Relaxed surfaces of Sc2AlGa (Fm-3m)

Miller indices refer to the conventional cell with roughly a = 6.7 Å. A slab's termination, or an adsorbate's site, needn't be the most stable one. Unless it was free, the lattice is the bulk crystal's, which may come from another functional.

A (110) slab (7 Al, 7 Ga and 14 Sc atoms), relaxed in r2SCAN+rVV10:
28
Lattice="4.7334 0 0 0 6.6941 0 0 0 29.1003" pbc="T T F"
Sc 2.367 1.659 7.31
Sc 2.367 5.035 7.31
Al 0 0 7.376
Ga 0 3.347 7.539
Ga 2.367 0 9.707
Al 2.367 3.347 9.692
Sc 0 1.647 9.876
Sc 0 5.047 9.876
Al 0 0 12.229
Sc 2.367 1.68 12.154
Ga 0 3.347 12.212
Sc 2.367 5.014 12.154
Ga 2.367 0 14.55
Sc 0 1.677 14.55
Al 2.367 3.347 14.55
Sc 0 5.017 14.55
Al 0 0 16.872
Sc 2.367 1.68 16.947
Ga 0 3.347 16.888
Sc 2.367 5.014 16.947
Sc 0 1.647 19.224
Sc 0 5.047 19.224
Ga 2.367 0 19.393
Al 2.367 3.347 19.409
Ga 0 3.347 21.562
Al 0 0 21.724
Sc 2.367 1.659 21.791
Sc 2.367 5.035 21.791

A (111) slab (8 Al, 8 Ga and 16 Sc atoms), relaxed in r2SCAN+rVV10:
32
Lattice="4.7334 0 0 0 8.1985 0 0 0 30.3593" pbc="T T F"
Ga 0 2.613 7.799
Sc 2.367 1.128 8.19
Sc 0 5.413 8.488
Al 2.367 3.887 9.101
Al 0 0.009 9.305
Sc 2.367 6.663 10.204
Sc 0 2.709 10.527
Ga 2.367 1.21 11.152
Ga 0 5.488 11.39
Sc 2.367 4.001 12.224
Sc 0 8.197 12.325
Al 2.367 6.741 13.123
Al 0 2.76 13.377
Sc 2.367 1.298 14.1
Sc 0 5.496 14.301
Ga 2.367 4.008 15.113
Ga 0 0.091 15.247
Sc 2.367 6.802 16.059
Sc 0 2.802 16.259
Al 2.367 1.339 16.982
Al 0 5.557 17.236
Sc 2.367 4.101 18.034
Sc 0 0.098 18.135
Ga 2.367 6.81 18.969
Ga 0 2.889 19.207
Sc 2.367 1.39 19.833
Sc 0 5.635 20.155
Al 2.367 4.09 21.054
Al 0 0.212 21.258
Sc 2.367 6.885 21.871
Sc 0 2.972 22.17
Ga 2.367 1.486 22.56

A (100) slab (5 Al, 5 Ga and 10 Sc atoms), relaxed in r2SCAN+rVV10 with the first 8 atoms held:
20
Lattice="4.7334 0 0 0 4.7334 0 0 0 29.9617" pbc="T T F"
Sc 2.367 0 12.471
Sc 0 2.367 12.471
Al 0 0 14.144
Ga 2.367 2.367 14.144
Sc 2.367 0 15.818
Sc 0 2.367 15.818
Ga 0 0 17.491
Al 2.367 2.367 17.491
Al 0 0 7.498
Ga 2.367 2.367 7.611
Sc 2.367 0 9.073
Sc 0 2.367 9.073
Ga 0 0 10.767
Al 2.367 2.367 10.77
Sc 2.367 0 19.15
Sc 0 2.367 19.15
Al 0 0 20.881
Ga 2.367 2.367 20.885
Sc 2.367 0 22.478
Sc 0 2.367 22.478

A (211) slab (8 Al, 8 Ga and 16 Sc atoms), relaxed in r2SCAN+rVV10:
32
Lattice="4.7334 0 0 0 11.5945 0 0 0 24.465" pbc="T T F"
Sc 2.367 2.812 7.57
Sc 2.367 8.547 7.552
Al 2.367 11.486 7.603
Ga 2.367 5.685 7.816
Ga 0 1.63 8.546
Al 0 7.416 8.634
Sc 0 10.319 8.727
Sc 0 4.528 8.754
Al 2.367 3.977 10.239
Ga 2.367 9.766 10.22
Sc 2.367 1.065 10.252
Sc 2.367 6.87 10.36
Al 0 11.46 11.398
Sc 0 2.8 11.479
Ga 0 5.653 11.466
Sc 0 8.597 11.516
Sc 2.367 10.727 12.949
Ga 2.367 2.076 12.999
Sc 2.367 4.929 12.986
Al 2.367 7.865 13.067
Sc 0 0.859 14.105
Al 0 3.753 14.226
Sc 0 6.664 14.213
Ga 0 9.559 14.245
Sc 2.367 3.201 15.711
Sc 2.367 9.006 15.738
Al 2.367 0.314 15.831
Ga 2.367 6.1 15.919
Ga 0 2.044 16.649
Sc 0 4.918 16.895
Al 0 7.839 16.862
Sc 0 10.777 16.913

A (331) slab (14 Al, 14 Ga and 28 Sc atoms), relaxed in r2SCAN+rVV10 with the first 22 atoms held:
56
Lattice="9.4669 0 0 2.3667 10.3163 0 0 0 25.6501" pbc="T T F"
Sc 2.367 9.23 10.905
Sc 7.1 9.23 10.905
Al 4.733 7.601 11.289
Al 9.467 7.601 11.289
Sc 2.367 5.973 11.673
Sc 7.1 5.973 11.673
Ga 4.733 4.344 12.057
Ga 9.467 4.344 12.057
Sc 2.367 2.715 12.441
Sc 7.1 2.715 12.441
Al 4.733 1.086 12.825
Al 9.467 1.086 12.825
Sc 4.733 9.773 13.209
Sc 9.467 9.773 13.209
Ga 2.367 8.144 13.593
Ga 7.1 8.144 13.593
Sc 4.733 6.516 13.977
Sc 9.467 6.516 13.977
Al 2.367 4.887 14.361
Al 7.1 4.887 14.361
Sc 4.733 3.258 14.745
Sc 9.467 3.258 14.745
Ga 4.688 3.06 7.729
Sc 2.256 1.669 7.891
Sc 7.133 1.672 7.9
Al 4.694 0.171 8.093
Al 11.783 10.264 8.215
Sc 4.813 8.705 8.545
Sc 9.323 8.683 8.523
Ga 2.316 7.146 8.917
Ga 7.077 6.965 8.993
Sc 4.633 5.485 9.193
Sc 9.521 5.405 9.271
Al 7.044 3.948 9.567
Al 2.389 3.833 9.659
Sc 9.421 2.31 10.101
Sc 4.762 2.192 10.286
Ga 7.142 0.538 10.509
Ga 2.325 0.572 10.514
Ga 2.408 1.6 15.136
Ga 7.058 1.634 15.141
Sc 11.805 10.296 15.365
Sc 7.146 10.178 15.549
Al 4.711 8.655 15.991
Al 9.523 8.54 16.083
Sc 7.046 7.083 16.379
Sc 2.467 7.003 16.457
Ga 4.784 5.342 16.733
Ga 9.49 5.523 16.657
Sc 2.287 3.783 17.105
Sc 7.244 3.806 17.128
Al 4.784 2.224 17.435
Al 9.506 2.001 17.557
Sc 7.067 0.5 17.75
Sc 2.478 0.503 17.759
Ga 2.412 9.428 17.921

A (310) slab (10 Al, 10 Ga and 20 Sc atoms), relaxed in r2SCAN+rVV10:
40
Lattice="6.6941 0 0 0 10.5843 0 0 0 24.4259" pbc="T T F"
Sc 1.669 1.97 7.521
Sc 5.025 1.97 7.521
Al 3.347 7.623 7.521
Ga 0 7.54 7.746
Al 0 10.344 8.083
Ga 3.347 10.409 8.133
Sc 1.7 5.408 8.252
Sc 4.994 5.408 8.252
Al 3.347 3.325 9.431
Ga 0 3.355 9.402
Sc 1.7 8.597 9.685
Sc 4.994 8.597 9.685
Sc 1.656 1.087 10.436
Sc 5.038 1.087 10.436
Al 0 6.317 10.468
Ga 3.347 6.305 10.484
Sc 1.67 4.218 11.728
Sc 5.024 4.218 11.728
Ga 0 9.707 11.796
Al 3.347 9.717 11.796
Al 0 1.926 12.63
Ga 3.347 1.936 12.63
Sc 1.677 7.424 12.698
Sc 5.017 7.424 12.698
Ga 0 5.338 13.942
Al 3.347 5.326 13.958
Sc 1.691 10.555 13.989
Sc 5.003 10.555 13.989
Sc 1.647 3.046 14.74
Sc 5.047 3.046 14.74
Al 0 8.318 14.995
Ga 3.347 8.288 15.024
Sc 1.647 6.235 16.174
Sc 5.047 6.235 16.174
Ga 0 1.234 16.293
Al 3.347 1.299 16.343
Ga 3.347 4.102 16.679
Al 0 4.02 16.905
Sc 1.678 9.673 16.905
Sc 5.016 9.673 16.905

A (311) slab (14 Al, 14 Ga and 28 Sc atoms), relaxed in r2SCAN+rVV10:
56
Lattice="4.7334 0 0 0 15.699 0 0 0 29.0284" pbc="T T F"
Al 0 0.057 7.665
Sc 0 12.818 7.994
Sc 2.367 4.629 8.083
Ga 2.367 1.804 8.476
Ga 0 10.018 8.723
Sc 0 7.151 8.9
Sc 2.367 14.762 8.91
Al 2.367 11.937 9.274
Al 0 4.373 9.469
Sc 2.367 9.169 9.911
Sc 0 1.603 10
Ga 2.367 6.349 10.325
Ga 0 14.405 10.419
Sc 2.367 3.547 11.01
Sc 0 11.556 11.045
Al 2.367 0.647 11.387
Al 0 8.651 11.397
Sc 0 5.774 12.015
Sc 2.367 13.513 11.968
Ga 0 2.922 12.546
Ga 2.367 10.659 12.469
Sc 0 0.012 12.962
Sc 2.367 7.818 12.954
Al 2.367 4.984 13.538
Al 0 12.875 13.554
Sc 2.367 2.12 13.988
Sc 0 9.972 13.966
Ga 0 7.136 14.514
Ga 2.367 14.985 14.514
Sc 2.367 12.152 15.041
Sc 0 4.3 15.062
Al 0 1.397 15.475
Al 2.367 9.288 15.49
Sc 2.367 6.454 16.074
Sc 0 14.26 16.067
Ga 0 11.35 16.483
Ga 2.367 3.613 16.559
Sc 0 8.497 17.013
Sc 2.367 0.759 17.06
Al 0 5.621 17.632
Al 2.367 13.624 17.642
Sc 0 2.716 17.984
Sc 2.367 10.725 18.018
Ga 0 15.566 18.61
Ga 2.367 7.923 18.703
Sc 0 12.669 19.029
Sc 2.367 5.103 19.117
Al 0 9.899 19.56
Al 2.367 2.335 19.754
Sc 0 7.12 20.129
Sc 2.367 15.209 20.119
Ga 0 4.254 20.305
Ga 2.367 12.467 20.553
Sc 2.367 9.643 20.945
Sc 0 1.454 21.035
Al 0 14.215 21.364

A (210) slab (14 Al, 14 Ga and 28 Sc atoms), relaxed in r2SCAN+rVV10:
56
Lattice="6.6941 0 0 0 14.9684 0 0 0 25.3779" pbc="T T F"
Al 0 0.227 7.662
Ga 3.347 0.11 7.841
Sc 1.624 12.868 8.021
Sc 5.07 12.868 8.021
Sc 1.679 5.109 8.329
Sc 5.016 5.109 8.329
Al 0 10.576 8.506
Al 3.347 2.88 8.614
Ga 0 2.935 8.701
Ga 3.347 10.706 8.765
Sc 1.651 8.432 9.412
Sc 5.044 8.432 9.412
Sc 1.669 0.93 9.899
Sc 5.025 0.93 9.899
Ga 3.347 6.227 10.318
Al 3.347 13.526 10.31
Ga 0 13.576 10.329
Al 0 6.184 10.357
Sc 1.622 11.232 11.023
Sc 5.072 11.232 11.023
Sc 1.7 3.84 11.212
Sc 4.994 3.84 11.212
Ga 0 8.931 11.807
Al 3.347 8.959 11.778
Al 0 1.617 12.113
Ga 3.347 1.623 12.14
Sc 1.694 6.736 12.689
Sc 5 6.736 12.689
Sc 1.688 14.22 12.689
Sc 5.006 14.22 12.689
Ga 3.347 11.848 13.238
Al 0 11.854 13.265
Ga 0 4.541 13.571
Al 3.347 4.513 13.6
Sc 1.7 9.631 14.166
Sc 4.994 9.631 14.166
Sc 1.622 2.239 14.355
Sc 5.072 2.239 14.355
Al 0 7.287 15.021
Ga 0 14.864 15.049
Ga 3.347 7.245 15.06
Al 3.347 14.914 15.068
Sc 1.669 12.542 15.479
Sc 5.025 12.542 15.479
Sc 1.651 5.039 15.966
Sc 5.044 5.039 15.966
Ga 3.347 2.766 16.613
Ga 0 10.537 16.677
Al 3.347 10.591 16.764
Al 0 2.896 16.872
Sc 1.679 8.362 17.049
Sc 5.016 8.362 17.049
Sc 1.624 0.604 17.357
Sc 5.07 0.604 17.357
Ga 3.347 13.361 17.537
Al 0 13.245 17.716

A (110) slab (28 Al, 28 Ga and 56 Sc atoms), relaxed in r2SCAN+rVV10:
112
Lattice="9.4669 0 0 0 13.3882 0 0 0 29.1003" pbc="T T F"
Sc 1.587 1.686 7.137
Sc 6.32 5.016 7.137
Sc 1.587 8.38 7.137
Sc 6.32 11.71 7.137
Al 4.211 0.389 7.379
Sc 6.952 1.661 7.427
Sc 2.219 5.041 7.427
Al 8.944 6.313 7.379
Al 4.211 7.083 7.379
Sc 6.952 8.355 7.427
Sc 2.219 11.736 7.427
Al 8.944 13.007 7.379
Ga 4.212 3.05 7.482
Ga 8.946 3.653 7.482
Ga 4.212 9.744 7.482
Ga 8.946 10.347 7.482
Ga 2.465 0.289 9.602
Al 2.476 3.072 9.59
Al 7.209 3.631 9.59
Ga 7.199 6.414 9.602
Ga 2.465 6.983 9.602
Al 2.476 9.766 9.59
Al 7.209 10.325 9.59
Ga 7.199 13.108 9.602
Sc 9.377 1.659 9.736
Sc 4.644 5.043 9.736
Sc 9.377 8.353 9.736
Sc 4.644 11.737 9.736
Sc 5.018 1.671 9.927
Sc 0.285 5.031 9.927
Sc 5.018 8.365 9.927
Sc 0.285 11.726 9.927
Sc 2.696 1.675 12.14
Sc 7.242 1.692 12.074
Sc 2.508 5.01 12.074
Sc 7.429 5.027 12.14
Sc 2.696 8.369 12.14
Sc 7.242 8.386 12.074
Sc 2.508 11.704 12.074
Sc 7.429 11.721 12.14
Al 0.233 0.17 12.182
Ga 0.237 3.177 12.172
Ga 4.971 3.525 12.172
Al 4.966 6.532 12.182
Al 0.233 6.864 12.182
Ga 0.237 9.872 12.172
Ga 4.971 10.219 12.172
Al 4.966 13.226 12.182
Sc 5.039 1.677 14.421
Sc 0.305 5.025 14.421
Sc 5.039 8.371 14.421
Sc 0.305 11.719 14.421
Ga 2.701 0.004 14.522
Ga 7.434 0.004 14.522
Al 2.686 3.351 14.522
Al 7.419 3.351 14.522
Ga 2.701 6.698 14.522
Ga 7.434 6.698 14.522
Al 2.686 10.045 14.522
Al 7.419 10.045 14.522
Sc 0.305 1.677 14.624
Sc 5.039 5.025 14.624
Sc 0.305 8.371 14.624
Sc 5.039 11.719 14.624
Al 4.966 0.17 16.863
Sc 7.429 1.675 16.905
Ga 4.971 3.177 16.873
Ga 0.237 3.525 16.873
Sc 2.696 5.027 16.905
Al 0.233 6.532 16.863
Al 4.966 6.864 16.863
Sc 7.429 8.369 16.905
Ga 4.971 9.872 16.873
Ga 0.237 10.219 16.873
Sc 2.696 11.721 16.905
Al 0.233 13.226 16.863
Sc 2.508 1.692 16.971
Sc 7.242 5.01 16.971
Sc 2.508 8.386 16.971
Sc 7.242 11.704 16.971
Sc 0.285 1.671 19.118
Sc 5.018 5.031 19.118
Sc 0.285 8.365 19.118
Sc 5.018 11.726 19.118
Sc 4.644 1.659 19.309
Sc 9.377 5.043 19.309
Sc 4.644 8.353 19.309
Sc 9.377 11.737 19.309
Ga 7.199 0.289 19.443
Ga 2.465 6.414 19.443
Ga 7.199 6.983 19.443
Ga 2.465 13.108 19.443
Al 7.209 3.072 19.455
Al 2.476 3.631 19.455
Al 7.209 9.766 19.455
Al 2.476 10.325 19.455
Sc 2.219 1.661 21.618
Ga 8.946 3.05 21.563
Ga 4.212 3.653 21.563
Sc 6.952 5.041 21.618
Sc 2.219 8.355 21.618
Ga 8.946 9.744 21.563
Ga 4.212 10.347 21.563
Sc 6.952 11.736 21.618
Al 8.944 0.389 21.666
Al 4.211 6.313 21.666
Al 8.944 7.083 21.666
Al 4.211 13.007 21.666
Sc 6.32 1.686 21.908
Sc 1.587 5.016 21.908
Sc 6.32 8.38 21.908
Sc 1.587 11.71 21.908
